Relaxed surfaces of AuTa2W (P4/nmm)

Miller indices refer to the conventional cell with roughly a = 3.3 Å, c = 12.7 Å. A slab's termination, or an adsorbate's site, needn't be the most stable one. Unless it was free, the lattice is the bulk crystal's, which may come from another functional.

A (001) slab with H added as an adsorbate (Au8HTa16W8), relaxed in RPBE with the first 16 atoms held:
33
Lattice="6.6514 0 0 0 6.6514 0 0 0 26.0609" pbc="T T F"
Au 2.494 2.494 6.14
Au 5.82 2.494 6.14
Au 2.494 5.82 6.14
Au 5.82 5.82 6.14
Ta 0.831 0.831 7.808
Ta 4.157 0.831 7.808
Ta 0.831 4.157 7.808
Ta 4.157 4.157 7.808
W 2.494 2.494 9.325
W 5.82 2.494 9.325
W 2.494 5.82 9.325
W 5.82 5.82 9.325
Ta 0.831 0.831 10.907
Ta 4.157 0.831 10.907
Ta 0.831 4.157 10.907
Ta 4.157 4.157 10.907
Ta 2.488 2.494 12.665
Ta 5.829 2.494 12.669
Ta 2.486 5.82 12.657
Ta 5.828 5.82 12.664
W 4.16 0.836 14.229
W 4.16 4.152 14.229
W 0.828 0.835 14.256
W 0.828 4.154 14.256
Ta 2.532 2.494 15.74
Ta 5.774 5.82 15.742
Ta 5.78 2.494 15.826
Ta 2.524 5.82 15.754
Au 0.84 0.751 17.388
Au 0.84 4.238 17.388
Au 4.082 0.798 17.472
Au 4.082 4.191 17.472
H 0.065 2.494 17.814

A (001) slab with H added as an adsorbate (Au8HTa16W8), relaxed in RPBE with the first 16 atoms held:
33
Lattice="6.6514 0 0 0 6.6514 0 0 0 26.0609" pbc="T T F"
Au 2.494 2.494 6.14
Au 5.82 2.494 6.14
Au 2.494 5.82 6.14
Au 5.82 5.82 6.14
Ta 0.831 0.831 7.808
Ta 4.157 0.831 7.808
Ta 0.831 4.157 7.808
Ta 4.157 4.157 7.808
W 2.494 2.494 9.325
W 5.82 2.494 9.325
W 2.494 5.82 9.325
W 5.82 5.82 9.325
Ta 0.831 0.831 10.907
Ta 4.157 0.831 10.907
Ta 0.831 4.157 10.907
Ta 4.157 4.157 10.907
Ta 2.494 2.489 12.67
Ta 5.82 2.49 12.657
Ta 2.494 5.825 12.67
Ta 5.82 5.824 12.657
W 0.843 4.157 14.231
W 4.145 4.157 14.231
W 0.833 0.831 14.251
W 4.156 0.831 14.251
Ta 5.82 2.549 15.731
Ta 5.82 5.766 15.731
Ta 2.494 2.483 15.793
Ta 2.494 5.831 15.793
Au 0.636 0.831 17.436
Au 4.352 0.831 17.436
Au 0.838 4.157 17.453
Au 4.15 4.157 17.453
H 2.494 0.831 17.671

A (001) slab with H added as an adsorbate (Au8HTa16W8), relaxed in RPBE with the first 16 atoms held:
33
Lattice="6.6514 0 0 0 6.6514 0 0 0 26.0609" pbc="T T F"
Au 2.494 2.494 6.14
Au 5.82 2.494 6.14
Au 2.494 5.82 6.14
Au 5.82 5.82 6.14
Ta 0.831 0.831 7.808
Ta 4.157 0.831 7.808
Ta 0.831 4.157 7.808
Ta 4.157 4.157 7.808
W 2.494 2.494 9.325
W 5.82 2.494 9.325
W 2.494 5.82 9.325
W 5.82 5.82 9.325
Ta 0.831 0.831 10.907
Ta 4.157 0.831 10.907
Ta 0.831 4.157 10.907
Ta 4.157 4.157 10.907
Ta 2.494 2.494 12.661
Ta 5.82 2.494 12.667
Ta 2.494 5.82 12.667
Ta 5.82 5.82 12.658
W 0.835 0.835 14.246
W 4.153 0.835 14.246
W 0.835 4.153 14.246
W 4.153 4.153 14.246
Ta 5.82 2.494 15.731
Ta 2.494 5.82 15.731
Ta 2.494 2.494 15.83
Ta 5.82 5.82 15.778
Au 0.775 0.775 17.418
Au 4.214 0.775 17.418
Au 0.775 4.214 17.418
Au 4.214 4.214 17.418
H 2.494 2.494 17.828
